Relaxed surfaces of SbTaO4F2 (P32)

Miller indices refer to the conventional cell with roughly a = 5.4 Å, c = 13.4 Å. A slab's termination, or an adsorbate's site, needn't be the most stable one. Unless it was free, the lattice is the bulk crystal's, which may come from another functional.

A (11-23) slab (30 F, 60 O, 15 Sb and 15 Ta atoms), relaxed in r2SCAN with the first 46 atoms held:
120
Lattice="9.2951 0 0 -4.6476 15.6565 0 0 0 26.2985" pbc="T T F"
O 3.128 5.175 11.002
F 4.594 10.235 10.999
O 1.958 2.606 11.058
O -0.36 7.868 11.131
O -3.128 15.444 11.065
O 7.391 2.434 11.176
O 4.991 12.882 11.192
F 1.001 12.979 11.157
F 3.573 7.826 11.266
Sb 4.574 14.639 11.78
Sb 1.733 4.3 11.944
Sb 2.988 9.584 12.053
O 3.567 0.892 12.563
O 2.6 11.356 12.608
F 8.911 0.788 12.651
O 1.109 5.968 12.668
F 5.085 6.054 12.73
O -2.628 11.213 12.713
F 0.073 3.499 12.754
O 3.05 14.102 12.825
Ta 0.089 7.488 12.892
O 1.56 8.726 12.966
Ta 7.52 2.391 13.095
Ta 1.686 12.908 13.227
O -1.519 6.554 13.304
F -0.054 11.615 13.301
O 6.167 1.167 13.366
O 6.605 3.985 13.36
O 4.288 9.248 13.432
O 2.744 3.814 13.477
O 0.344 14.261 13.494
F -3.646 14.359 13.459
F -1.075 9.205 13.568
Sb 4.574 0.362 14.081
Sb 6.381 5.679 14.246
Sb -1.66 10.963 14.354
O 8.214 2.271 14.865
O -2.048 12.736 14.909
F 4.264 2.167 14.952
O 5.757 7.347 14.969
F 0.438 7.434 15.032
O 2.019 12.593 15.014
F 4.721 4.878 15.055
O -1.598 15.482 15.126
Ta 4.736 8.868 15.193
O 6.208 10.106 15.268
F 2.863 14.842 6.689
Sb 2.975 7.08 7.221
O 1.31 6.123 7.71
O 2.331 8.85 7.684
F 5.259 3.313 8.113
O 6.553 8.522 8.175
F -4.525 15.598 8.178
O 1.4 3.366 8.304
O -1.353 14.742 8.313
O 2.926 11.559 8.429
Ta 0.328 4.693 8.509
Ta 2.928 15.316 8.506
O 6.856 1.331 8.632
O 7.909 3.869 8.558
F -0.12 8.969 8.685
Ta 1.692 10.364 8.706
O 0.171 11.658 8.748
O 1.312 14.255 8.702
O 2.901 0.212 8.761
O 4.029 6.602 8.847
F -1.045 6.477 8.982
F 5.849 11.521 8.988
Sb 6.474 3.016 9.526
Sb -0.085 13.353 9.576
Sb -1.652 8.224 9.706
F 4.625 1.999 10.241
O 5.776 4.628 10.318
O 3.424 15.046 10.32
O 1.974 9.785 10.444
F 0.423 4.818 10.473
Ta 4.71 6.157 10.516
O -1.973 9.943 10.498
O -1.628 12.844 10.54
O 6.184 7.34 10.638
F -0.305 15.096 10.653
Ta -3 11.546 10.814
Ta 2.925 0.992 10.865
Ta 2.853 3.759 15.379
O 3.099 7.927 15.532
O 1.515 2.542 15.592
O 1.832 5.301 15.649
F 4.545 13.057 15.618
Ta -2.968 14.263 15.646
F 5.693 0.096 15.755
F 3.569 10.542 15.758
O -0.43 10.623 15.782
O -4.364 15.621 15.832
O 7.274 5.208 15.885
Sb -0.036 1.73 16.392
Sb 1.857 7.007 16.568
Sb 2.96 12.277 16.683
O 3.668 3.579 17.097
F -0.541 3.557 17.205
F 4.868 8.751 17.337
O -2.549 13.979 17.335
O 2.172 13.963 17.332
O 7.659 1.22 17.404
O 0.911 8.431 17.454
Ta 0.035 10.074 17.494
O 1.565 11.188 17.459
Ta 7.288 4.991 17.732
O -1.687 9.07 17.706
Ta 6.348 0.043 17.79
F 0.953 1.62 18.007
O 4.792 1.105 18.055
O 2.59 6.338 18.127
O 4.201 11.991 18.057
O 6.369 6.545 18.197
O 6.154 3.705 18.4
Sb 4.325 2.878 18.74
F -0.527 5.515 18.754
Sb 6.219 8.427 18.784
F -0.413 10.793 19.179
F 1.993 15.51 19.615

A (11-23) slab (30 F, 60 O, 15 Sb and 15 Ta atoms), relaxed in r2SCAN with the first 46 atoms held:
120
Lattice="9.2951 0 0 -4.6476 15.6565 0 0 0 26.2985" pbc="T T F"
O 3.128 5.175 11.002
F 4.594 10.235 10.999
O 1.958 2.606 11.058
O -0.36 7.868 11.131
O -3.128 15.444 11.065
O 7.391 2.434 11.176
O 4.991 12.882 11.192
F 1.001 12.979 11.157
F 3.573 7.826 11.266
Sb 4.574 14.639 11.78
Sb 1.733 4.3 11.944
Sb 2.988 9.584 12.053
O 3.567 0.892 12.563
O 2.6 11.356 12.608
F 8.911 0.788 12.651
O 1.109 5.968 12.668
F 5.085 6.054 12.73
O -2.628 11.213 12.713
F 0.073 3.499 12.754
O 3.05 14.102 12.825
Ta 0.089 7.488 12.892
O 1.56 8.726 12.966
Ta 7.52 2.391 13.095
Ta 1.686 12.908 13.227
O -1.519 6.554 13.304
F -0.054 11.615 13.301
O 6.167 1.167 13.366
O 6.605 3.985 13.36
O 4.288 9.248 13.432
O 2.744 3.814 13.477
O 0.344 14.261 13.494
F -3.646 14.359 13.459
F -1.075 9.205 13.568
Sb 4.574 0.362 14.081
Sb 6.381 5.679 14.246
Sb -1.66 10.963 14.354
O 8.214 2.271 14.865
O -2.048 12.736 14.909
F 4.264 2.167 14.952
O 5.757 7.347 14.969
F 0.438 7.434 15.032
O 2.019 12.593 15.014
F 4.721 4.878 15.055
O -1.598 15.482 15.126
Ta 4.736 8.868 15.193
O 6.208 10.106 15.268
F 2.829 14.885 6.674
Sb 2.976 7.069 7.218
O 1.313 6.113 7.703
O 2.321 8.836 7.687
F 5.256 3.303 8.114
O 6.547 8.494 8.172
F -4.516 15.506 8.165
O 1.386 3.355 8.304
O -1.364 14.729 8.325
O 2.922 11.541 8.4
Ta 0.323 4.69 8.509
Ta 2.929 15.311 8.502
O 6.88 1.335 8.632
O 7.9 3.88 8.559
F -0.129 8.979 8.677
Ta 1.682 10.352 8.703
O 0.181 11.666 8.745
O 1.323 14.249 8.71
O 2.905 0.209 8.774
O 4.027 6.598 8.846
F -1.033 6.483 8.986
F 5.847 11.521 8.991
Sb 6.472 3.012 9.527
Sb -0.086 13.361 9.577
Sb -1.654 8.227 9.707
F 4.634 1.999 10.246
O 5.773 4.627 10.316
O 3.426 15.059 10.325
O 1.976 9.788 10.442
F 0.424 4.817 10.472
Ta 4.709 6.154 10.514
O -1.969 9.944 10.495
O -1.623 12.84 10.545
O 6.182 7.341 10.638
F -0.299 15.098 10.66
Ta -2.996 11.545 10.817
Ta 2.925 0.99 10.863
Ta 2.853 3.758 15.379
O 3.098 7.927 15.531
O 1.516 2.541 15.592
F 4.545 13.055 15.622
Ta -2.966 14.261 15.646
O 1.831 5.3 15.651
F 5.693 0.094 15.757
F 3.571 10.541 15.763
O -0.431 10.619 15.783
O -4.365 15.618 15.829
O 7.275 5.208 15.886
Sb -0.035 1.727 16.39
Sb 1.856 7.007 16.565
Sb 2.958 12.276 16.683
O 3.668 3.58 17.097
F -0.541 3.555 17.205
F 4.867 8.749 17.337
O -2.55 13.987 17.338
O 2.174 13.961 17.336
O 7.66 1.217 17.404
O 0.91 8.428 17.455
Ta 0.034 10.072 17.494
O 1.563 11.186 17.456
Ta 7.29 4.99 17.732
O -1.688 9.068 17.709
Ta 6.347 0.042 17.79
F 0.953 1.617 18.005
O 4.792 1.106 18.054
O 2.597 6.341 18.124
O 4.198 11.987 18.06
O 6.371 6.543 18.198
O 6.156 3.704 18.399
Sb 4.326 2.878 18.74
F -0.523 5.515 18.751
Sb 6.217 8.424 18.786
F -0.414 10.795 19.178
F 1.991 15.511 19.615

A (10-11) slab (18 F, 36 O, 9 Sb and 9 Ta atoms), relaxed in r2SCAN with the first 26 atoms held:
72
Lattice="5.3665 0 0 2.6833 14.2101 0 0 0 27.8329" pbc="T T F"
Sb 3.599 11.725 11.599
Sb 6.091 6.905 11.842
Sb 3.726 2.156 11.877
F 2.4 7.843 12.495
O 5.078 12.522 12.535
O 5.113 3.196 12.648
O 4.069 0.55 12.832
F 3.882 10.14 12.807
O 1.345 5.463 12.957
O 2.447 2.839 13.139
O 5.061 7.742 13.198
F 2.493 12.342 13.183
Ta 1.076 3.854 13.843
Ta 6.052 13.311 13.888
Ta 3.605 8.472 14.185
O 1.981 9.397 14.642
O 2.053 0.118 14.715
F 4.704 4.693 14.857
F 0.474 2.201 15.111
O 3.209 6.906 15.075
O 5.925 11.828 15.076
O 2 4.382 15.446
F 7.514 13.994 15.355
O 4.652 9.336 15.452
Sb 6.283 10.205 15.991
Sb 3.408 5.385 16.234
Sb 0.878 3.741 7.368
Sb 3.43 8.416 7.505
O 0.38 0.877 7.782
F 5.171 9.224 8.032
O 1.41 1.899 8.104
O 2.366 4.543 8.21
O 4.017 6.744 8.327
F 6.694 11.279 8.413
O 5.024 4.143 8.793
O 2.446 8.98 8.971
F 5.155 13.969 9.243
Ta 3.709 5.295 9.47
Ta 0.791 0.551 9.664
Ta 6.316 10.026 9.809
O 4.671 10.919 10.246
O 4.715 1.606 10.317
F 2.04 6.147 10.406
O 2.97 13.219 10.538
O 5.855 8.358 10.622
F 3.091 3.692 10.697
O 4.718 5.872 10.942
F 1.948 1.463 11.002
O 7.361 10.773 11.118
Sb 1.036 0.569 16.331
O 2.46 10.929 16.789
O 2.603 1.496 16.939
F 5.016 6.369 16.921
F 6.627 8.473 17.169
O 4.084 13.168 17.202
O 4.196 3.959 17.275
O 5.256 1.435 17.558
O 2.307 6.09 17.62
F 5.227 10.643 17.56
Ta 3.682 2.339 18.17
Ta 3.191 11.852 18.372
Ta 6.354 7.096 18.567
F 2.177 3.265 18.888
O 7.187 12.808 18.873
O 4.746 7.867 19.161
O 2.806 10.04 19.214
O 4.557 4.884 19.304
O 5.754 5.243 19.423
F 4.4 12.03 19.838
F 4.034 1.788 19.91
O 2.032 7.568 19.981
Sb 3.567 8.834 20.422

A (10-12) slab (18 F, 36 O, 9 Sb and 9 Ta atoms), relaxed in r2SCAN with the first 30 atoms held:
72
Lattice="5.3665 0 0 0 16.3318 0 0 0 28.275" pbc="T T F"
O 5.061 5.106 11.921
F 4.831 13.193 11.859
F 3.882 7.521 12.189
F 0.474 15.586 12.274
O 5.078 9.888 12.567
F 4.704 1.723 12.699
Sb 1.043 13.767 12.968
Ta 3.605 5.544 13.068
F 2.493 9.54 13.144
O 2 1.265 13.182
O 3.209 3.796 13.504
O 1.386 11.964 13.456
O 1.981 6.312 13.757
O 2.43 14.562 13.99
Ta 0.685 10.285 14.083
Sb 3.408 2.019 14.211
O 5.13 14.086 14.367
O 4.652 6.035 14.521
O 0.558 8.537 14.829
O 4.028 0.331 14.897
F 5.083 2.747 15.093
O 4.736 11.042 15.153
Sb 0.916 6.728 15.273
Ta 3.759 14.874 15.317
O 2.378 2.461 15.742
F 2.147 10.548 15.68
F 1.199 4.876 16.01
F 3.158 12.941 16.095
O 2.395 7.243 16.389
F 2.02 15.41 16.521
O 2.518 7.751 7.775
F 1.047 9.944 8.056
F 5.346 6.988 8.347
O 2.426 6.898 8.746
O 2.311 12.846 8.698
Sb 3.753 0 9.105
Ta 0.925 8.449 9.118
F 4.906 11.985 9.434
O 4.218 14.597 9.689
O 4.715 8.909 9.995
Ta 3.369 12.866 10.134
O 5.097 0.925 10.152
Sb 0.764 4.62 10.423
O 2.427 0.37 10.522
O 2.023 8.592 10.614
O 2.975 11.112 10.988
O 1.369 2.939 11.088
F 2.445 5.434 11.208
O 2.103 13.711 11.382
Ta 1.076 1.107 11.501
Sb 3.573 9.413 11.472
Sb 3.723 11.079 16.77
Ta 0.939 2.984 16.906
F 5.155 6.863 16.907
O 4.63 14.981 17.075
O 4.156 9.324 17.23
O 0.411 1.231 17.392
O 4.693 3.761 17.546
O 5.152 11.917 17.786
Sb 0.701 15.78 18.023
Ta 3.334 7.75 18.06
O 2.466 11.392 18.195
O 1.981 3.383 18.378
O 1.729 8.434 18.502
O 3.227 5.912 18.695
Sb 3.664 4.138 19.146
Ta 1.017 12.062 19.159
O 2.456 13.633 19.415
F 4.155 8.213 19.709
F 5.362 13.526 19.867
F 0.615 10.76 20.392
O 2.492 12.959 20.53

A (10-12) slab (18 F, 36 O, 9 Sb and 9 Ta atoms), relaxed in r2SCAN with the first 30 atoms held:
72
Lattice="5.3665 0 0 0 16.3318 0 0 0 28.275" pbc="T T F"
O 5.061 5.106 11.921
F 4.831 13.193 11.859
F 3.882 7.521 12.189
F 0.474 15.586 12.274
O 5.078 9.888 12.567
F 4.704 1.723 12.699
Sb 1.043 13.767 12.968
Ta 3.605 5.544 13.068
F 2.493 9.54 13.144
O 2 1.265 13.182
O 3.209 3.796 13.504
O 1.386 11.964 13.456
O 1.981 6.312 13.757
O 2.43 14.562 13.99
Ta 0.685 10.285 14.083
Sb 3.408 2.019 14.211
O 5.13 14.086 14.367
O 4.652 6.035 14.521
O 0.558 8.537 14.829
O 4.028 0.331 14.897
F 5.083 2.747 15.093
O 4.736 11.042 15.153
Sb 0.916 6.728 15.273
Ta 3.759 14.874 15.317
O 2.378 2.461 15.742
F 2.147 10.548 15.68
F 1.199 4.876 16.01
F 3.158 12.941 16.095
O 2.395 7.243 16.389
F 2.02 15.41 16.521
O 2.452 7.701 7.741
F 1.065 9.93 8.066
F 5.32 6.958 8.411
O 2.413 6.88 8.745
O 2.326 12.839 8.692
Sb 3.751 0.002 9.106
Ta 0.923 8.434 9.128
F 4.92 11.987 9.456
O 4.214 14.596 9.686
O 4.711 8.921 9.991
Ta 3.374 12.861 10.14
O 5.098 0.923 10.152
Sb 0.763 4.622 10.421
O 2.427 0.37 10.523
O 2.017 8.585 10.624
O 2.972 11.109 10.984
O 1.367 2.938 11.089
F 2.446 5.431 11.205
O 2.102 13.708 11.38
Ta 1.076 1.11 11.501
Sb 3.572 9.408 11.471
Sb 3.721 11.092 16.773
Ta 0.939 2.976 16.903
F 5.165 6.848 16.889
O 4.631 14.97 17.074
O 0.347 1.234 17.323
O 4.143 9.339 17.277
O 4.732 3.809 17.601
O 5.151 11.928 17.781
Sb 0.689 15.806 18.009
Ta 3.289 7.756 18.06
O 2.455 11.426 18.187
O 2.02 3.209 18.392
O 2.802 5.836 18.439
O 1.976 8.6 18.88
Sb 3.573 4.241 19.09
Ta 1.009 12.076 19.164
F 4.538 7.511 19.475
O 2.475 13.598 19.529
F 0.008 13.582 19.813
F 0.51 10.796 20.384
O 2.466 12.87 20.609

A (20-23) slab (30 F, 60 O, 15 Sb and 15 Ta atoms), relaxed in r2SCAN with the first 54 atoms held:
120
Lattice="5.3665 0 0 2.6833 30.2607 0 0 0 27.6288" pbc="T T F"
F 2.4 6.593 11.575
O 1.345 4.172 11.686
Ta 6.052 28.003 11.684
O 2 18.942 11.929
O 3.209 21.492 11.929
O 7.347 24.02 11.862
F 3.882 8.82 12.216
Sb 6.409 15.115 12.2
Ta 1.076 2.451 12.329
O 5.061 6.391 12.255
O 5.078 11.217 12.293
O 5.925 26.363 12.644
O 4.736 28.889 12.649
O 4.652 23.842 12.655
F 2.493 10.944 12.908
O 1.386 13.388 12.912
Sb 3.408 19.819 12.854
O 2.43 16.033 13.113
F 7.514 28.465 13.235
F 0.474 0.631 13.344
Ta 3.605 6.97 13.338
Sb 6.283 24.624 13.314
F 4.704 3.134 13.455
O 5.13 15.609 13.548
F 5.083 20.653 13.637
Ta 6.052 11.802 13.746
O 4.028 18.231 13.748
O 1.981 7.819 13.924
O 2 2.741 13.992
O 3.209 5.291 13.991
O 2.378 20.451 14.318
F 6.565 22.88 14.278
Sb 3.726 29.175 14.263
Ta 3.759 16.51 14.391
O 2.395 25.276 14.355
O 4.652 7.641 14.717
O 5.925 10.162 14.707
O 4.736 12.688 14.712
Sb 3.408 3.618 14.917
F 5.176 25.004 14.971
O 4.069 27.448 14.974
O 5.113 30.092 15.176
F 2.147 12.264 15.297
Sb 0.916 8.423 15.376
F 3.158 14.691 15.407
Ta 6.289 21.03 15.4
F 2.02 17.194 15.517
O 7.813 29.668 15.61
F 5.083 4.452 15.7
O 4.028 2.03 15.81
Ta 3.368 25.861 15.809
O 4.664 21.879 15.986
O 4.683 16.8 16.054
O 5.892 19.351 16.054
F 5.511 9.182 7.305
F 1.872 11.03 8.109
O 2.401 13.922 8.055
Sb 3.802 17.25 8.051
O 1.585 7.726 8.899
F 4.95 13.11 8.925
O 5.12 18.419 8.938
Ta 0.906 9.692 8.954
O 4.281 15.748 9.072
O 2.419 17.892 9.362
Ta 3.387 14.012 9.519
O 4.711 10.302 9.734
F 4.174 22.412 9.692
O 5.839 7.81 9.763
O 6.803 20.521 9.759
F 6.073 27.165 10.026
Sb 3.737 1.009 10.122
F 3.926 24.857 10.241
Ta 6.386 18.496 10.338
O 2.063 9.789 10.495
O 3.005 12.419 10.637
O 2.043 15.021 10.603
O 6.737 21.444 10.607
Sb 0.705 5.793 10.731
O 5.088 2.002 11.031
O 6.848 29.564 10.96
Sb 3.551 10.717 11.21
F 4.815 14.425 11.318
F 5.7 16.933 11.316
Ta 3.583 23.296 11.262
F 4.713 19.386 11.382
O 4.164 28.397 11.379
O 2.404 1.479 11.469
F 1.302 6.73 16.303
Sb 3.738 12.971 16.305
O 2.346 4.248 16.403
Ta 3.749 0.273 16.486
O 2.361 9.148 16.602
O 2.947 24.074 16.562
O 7.406 26.791 16.619
O 1.955 21.552 16.85
F 5.125 8.731 17.018
O 4.323 11.225 16.962
Sb 6.087 17.669 17.009
O 5.133 13.959 17.183
F 2.001 1.482 17.262
F 4.612 25.969 17.28
Sb 3.575 22.532 17.449
Ta 0.949 4.896 17.491
O 1.806 10.073 17.631
O 1.805 15.639 17.666
F 5.512 29.391 17.695
O 2.54 13.105 17.756
O 4.679 5.829 17.892
O 4.733 0.784 18.138
Ta 3.664 9.844 18.054
O 0.538 3.367 18.475
Ta 6.375 13.933 18.575
O 1.972 5.781 18.787
Sb 0.931 1.476 18.905
O 3.627 8.201 19.039
O 2.181 15.529 19.009
F 6.109 12.24 19.369
Sb 3.733 6.319 19.495
F 3.587 10.838 19.606
F 5.294 14.652 19.952

A (11-20) slab (24 F, 48 O, 12 Sb and 12 Ta atoms), relaxed in r2SCAN with the first 36 atoms held:
96
Lattice="9.2951 0 0 0 13.4286 0 0 0 25.4022" pbc="T T F"
F 4.594 10.041 10.913
O 1.519 1.046 10.964
O 7.776 5.699 10.997
Ta 0.089 6.711 11.123
Sb 9.222 13.416 11.163
Ta 2.873 2.235 11.36
Sb 6.381 4.464 11.354
Sb 2.988 8.94 11.481
Ta 6.334 11.188 11.514
F 4.721 3.36 11.637
O 1.56 7.735 11.824
O 7.697 12.419 11.783
O 7.391 3.259 12.419
O 1.958 3.466 12.407
O 4.991 12.211 12.438
O 4.288 7.943 12.491
F 1.001 12.313 12.459
F 8.22 7.837 12.586
F 8.911 1.088 12.838
O 3.567 1.222 12.817
O 5.757 5.522 12.833
F 0.438 5.564 12.931
O 6.667 9.999 12.885
O 2.6 10.175 12.868
O 6.167 1.046 13.647
F 9.241 10.041 13.596
O 3.128 5.699 13.68
Ta 4.736 6.711 13.807
Sb 4.574 13.416 13.846
Ta 7.52 2.235 14.044
Sb 1.733 4.464 14.038
Sb 7.635 8.94 14.164
Ta 1.686 11.188 14.198
F 0.073 3.36 14.32
O 6.208 7.735 14.507
O 3.05 12.419 14.467
O 7.418 8.946 6.912
F 1.278 4.164 6.962
F 8.223 2.358 7.121
O 3.623 0.673 7.182
O 2.191 11.129 7.297
O 5.962 5.53 7.709
O 3.127 5.721 8.166
O 6.144 1.046 8.387
F 9.285 10.123 8.53
Ta 4.878 6.499 8.612
Sb 4.42 0.04 8.663
Sb 1.811 4.471 8.709
Sb 7.598 8.981 8.7
Ta 7.471 2.208 8.807
Ta 1.689 11.279 8.938
F 0.117 3.454 9.11
O 5.936 7.963 9.092
O 2.83 3.201 9.632
O 3.121 12.423 9.599
O 0.254 12.492 9.565
O 6.545 3.588 9.654
F 5.715 12.312 9.669
O 8.79 7.866 9.817
F 3.515 7.696 10.018
O 1.152 5.602 10.075
O 2.082 9.842 10.108
O 7.156 10.203 10.113
O 8.192 1.328 10.244
F 4.374 1.226 10.285
F 4.979 5.555 10.352
O 0.225 12.164 14.933
F 5.591 12.23 15.001
O 2.697 3.216 15.087
O 6.551 3.442 15.15
F 3.439 7.861 15.08
O 8.995 8.033 15.25
F 4.213 1.058 15.441
O 8.312 1.273 15.468
O 1.21 5.55 15.554
O 7.2 10.085 15.611
F 5.005 5.662 15.713
O 2.022 10.158 15.748
O 7.847 5.778 16.091
Sb 9.067 13.19 16.449
Ta 0.195 6.756 16.494
Sb 6.471 4.634 16.615
O 1.386 0.754 16.69
Sb 3.088 8.931 16.679
Ta 2.41 2.336 16.772
O 7.341 12.705 17.023
O 4.82 9.213 17.146
Ta 6.316 11.046 17.058
O 1.779 7.762 17.287
O 1.327 3.449 17.525
F 4.632 11.807 17.513
F 0.506 11.976 17.708
F 3.887 2.279 17.904
O 5.911 4.306 18.277
F 8.989 6.599 18.284
O 6.948 10.307 18.471

A (11-24) slab (30 F, 60 O, 15 Sb and 15 Ta atoms), relaxed in r2SCAN with the first 46 atoms held:
120
Lattice="9.2951 0 0 0 17.1909 0 0 0 25.3558" pbc="T T F"
F 5.649 0.39 10.726
O 0.344 0.298 10.774
F 9.241 14.84 10.937
O 1.56 11.933 10.993
Sb 9.222 2.118 11.121
O 1.109 9.159 11.066
F 5.085 9.253 11.117
Ta 0.089 10.696 11.085
O 4.288 12.512 11.384
F 0.073 6.724 11.482
F 8.22 12.488 11.524
O 3.567 4.115 11.642
O 7.776 9.826 11.618
F 8.911 4.024 11.743
Ta 7.52 5.672 11.968
O 6.605 7.287 12.017
Sb 7.635 14.336 12.068
O 7.697 1.726 12.229
O 2.744 7.133 12.156
O 6.167 4.496 12.401
O 7.247 16.166 12.381
O 2.019 16.039 12.504
Sb 6.381 9.085 12.668
Ta 6.334 0.597 12.787
F 1.001 2.065 12.822
O 4.991 1.973 12.87
F 4.594 16.516 13.033
O 6.208 13.608 13.089
Sb 4.574 3.793 13.217
O 5.757 10.835 13.162
F 0.438 10.929 13.213
Ta 4.736 12.372 13.181
O 8.935 14.187 13.48
F 4.721 8.399 13.578
F 3.573 14.163 13.62
O 8.214 5.79 13.738
O 3.128 11.501 13.714
F 4.264 5.699 13.839
Ta 2.873 7.348 14.064
O 1.958 8.963 14.113
Sb 2.988 16.011 14.165
O 3.05 3.402 14.325
O 7.391 8.808 14.252
O 2.6 0.651 14.477
O 1.519 6.171 14.497
O 6.667 0.523 14.6
F 8.536 1.607 6.477
O 6.91 3.82 7.525
Sb 7.642 11.245 7.701
Ta 7.443 2.146 7.874
O 7.013 13.044 7.922
O 5.884 1.211 8.03
O 3.063 1.566 7.958
O 3.046 2.984 8.131
O 5.907 10.204 8.219
O 2.042 12.397 8.22
O 7.493 15.876 8.247
Sb 6.554 5.791 8.383
O 4.737 15.96 8.576
Ta 6.291 14.705 8.687
F 1.332 16.054 8.736
F 4.598 13.258 8.87
Sb 4.397 0.569 9.113
F 4.784 4.963 9.067
F 0.461 7.494 9.065
O 5.782 7.566 9.169
Ta 4.781 9.077 9.204
O 3.101 8.2 9.291
O 8.659 10.91 9.374
O 8.187 2.386 9.54
F 3.716 10.721 9.675
O 2.176 5.605 9.774
Sb 2.906 12.688 9.794
Ta 2.988 3.912 9.857
F 4.504 2.431 10.017
O 7.393 5.388 10.062
O 1.5 2.896 10.342
O 3.087 0.157 10.419
O 2.663 14.476 10.425
Sb 1.741 7.399 10.464
O 6.591 14.353 10.488
Ta 1.7 16.079 10.587
F 9.183 0.996 14.574
Ta 1.596 2.244 14.727
Sb 1.602 10.77 14.683
O 0.267 3.625 14.81
F 5.645 3.692 14.976
Sb 9.277 5.44 15.294
O 1.266 12.545 15.348
Ta 0.193 14.078 15.298
O 1.667 15.278 15.311
O 7.746 13.051 15.537
F 4.904 12.528 15.603
O 4.337 15.916 15.622
F 8.302 15.907 15.569
O 3.68 7.486 15.791
O 0.19 10.084 15.785
F 9.041 7.364 15.94
Sb 7.91 0.623 16.056
Ta 7.807 9.013 16.115
O 6.597 10.513 16.26
O 7.71 5.187 16.435
O 1.172 1.812 16.595
O 7.214 2.339 16.556
O 6.427 7.769 16.595
Sb 6.504 12.33 16.675
Ta 6.417 4.038 16.888
F 0.976 5.236 16.895
O 4.963 5.225 17.028
O 0.347 0.746 17.065
F 0.028 14.225 17.195
Ta 5.1 16.004 17.265
O 6.68 16.97 17.33
Sb 4.744 7.176 17.371
O 6.127 14.229 17.378
F 8.313 9.118 17.945
O 4.944 14.355 18.28
F 3.95 16.978 18.334
F 6.212 11.922 18.476
F 6.58 3.846 18.728
